Relaxed structures: Na(110) on Ta-ended Ta2N(10−11) (ε-Fe2N structure)

The metal film is strained to fit the substrate, and the learned potential PET-MAD placed it. DFT then relaxed the substrate's upper half and the film's two nearest planes, with the rest of the film rigid.

The strained film alone (24 Na atoms), relaxed in r2SCAN+rVV10:
24
Lattice="5.2859 4.9132 0 -9.1474 4.9132 0 0 0 31.6257" pbc="T T F"
Na -4.497 3.156 17.119
Na -7.694 4.597 17.078
Na -2.03 5.83 17.146
Na 0.948 4.027 17.19
Na -5.21 7.297 17.161
Na -1.463 1.527 17.354
Na 1.435 1.893 20.027
Na -4.597 5.254 20.028
Na -1.555 3.671 20.143
Na 1.158 6.044 20.073
Na -1.886 7.687 20.106
Na 4.141 4.318 20.157
Na -1.35 1.504 23.107
Na -4.399 3.142 23.107
Na 1.293 3.96 23.107
Na -7.448 4.779 23.107
Na -1.756 5.598 23.107
Na -4.805 7.236 23.107
Na 1.496 1.913 26.083
Na -1.553 3.551 26.083
Na 4.139 4.37 26.083
Na -4.602 5.189 26.083
Na 1.09 6.008 26.083
Na -1.959 7.645 26.083

The substrate's slab alone (18 N and 36 Ta atoms), relaxed in r2SCAN+rVV10:
54
Lattice="5.2859 4.9132 0 -9.1474 4.9132 0 0 0 31.6257" pbc="T T F"
N -6.467 6.242 5.5
N 0.75 6.242 5.5
Ta -4.422 5.923 5.64
Ta 2.795 5.923 5.64
Ta 0.628 1.229 5.957
N -2.792 4.616 6.042
N 4.425 4.616 6.042
Ta -1.303 6.143 5.957
Ta -4.347 3.144 6.505
Ta 2.87 3.144 6.505
N 0.734 3.155 6.614
N -1.196 8.068 6.614
Ta -1.4 3.26 6.89
Ta -3.331 8.173 6.89
Ta -6.384 5.086 7.452
Ta 0.833 5.086 7.452
Ta -3.265 5.369 8.083
Ta 3.951 5.369 8.083
Ta 0.946 2.275 8.646
Ta -0.985 7.189 8.646
N -1.193 2.412 8.883
N -3.124 7.325 8.883
Ta -3.318 2.491 9.107
Ta -5.249 7.405 9.107
N -6.71 5.871 9.438
N 0.506 5.871 9.438
Ta -0.965 4.348 9.728
Ta -2.895 9.261 9.728
N -3.102 4.453 9.996
N 4.115 4.453 9.996
Ta -5.256 4.552 10.254
Ta 1.961 4.552 10.254
Ta -0.971 1.519 10.885
Ta -2.901 6.433 10.885
Ta -7.156 6.653 11.349
Ta 0.061 6.653 11.349
Ta -2.893 3.59 11.917
Ta -4.824 8.503 11.917
N -5.038 3.702 12.209
N 2.179 3.702 12.209
Ta 0.037 3.816 12.582
Ta -1.893 8.729 12.582
N -1.418 2.257 12.877
N -3.349 7.17 12.877
Ta -4.84 5.695 13.056
Ta 2.377 5.695 13.056
N -6.935 5.758 13.413
N 0.282 5.758 13.413
Ta 0.15 0.963 13.545
Ta -1.781 5.876 13.545
Ta -4.76 2.781 14.043
Ta 2.457 2.781 14.043
Ta -2.147 3.292 14.544
Ta -4.077 8.205 14.544

The strained film alone (24 Na atoms), relaxed in r2SCAN+rVV10:
24
Lattice="5.2859 4.9132 0 -9.1474 4.9132 0 0 0 31.6257" pbc="T T F"
Na -1.264 1.512 16.537
Na -4.313 3.149 16.537
Na 1.379 3.968 16.537
Na -7.362 4.787 16.537
Na -1.67 5.606 16.537
Na -4.719 7.244 16.537
Na 1.582 1.921 19.513
Na -1.467 3.559 19.513
Na 4.225 4.378 19.513
Na -4.516 5.196 19.513
Na 1.176 6.015 19.513
Na -1.873 7.653 19.513
Na -1.264 1.512 22.489
Na -4.313 3.149 22.489
Na 1.379 3.968 22.489
Na -7.362 4.787 22.489
Na -1.67 5.606 22.489
Na -4.719 7.244 22.489
Na 1.582 1.921 25.466
Na -1.467 3.559 25.466
Na 4.225 4.378 25.466
Na -4.516 5.196 25.466
Na 1.176 6.015 25.466
Na -1.873 7.653 25.466
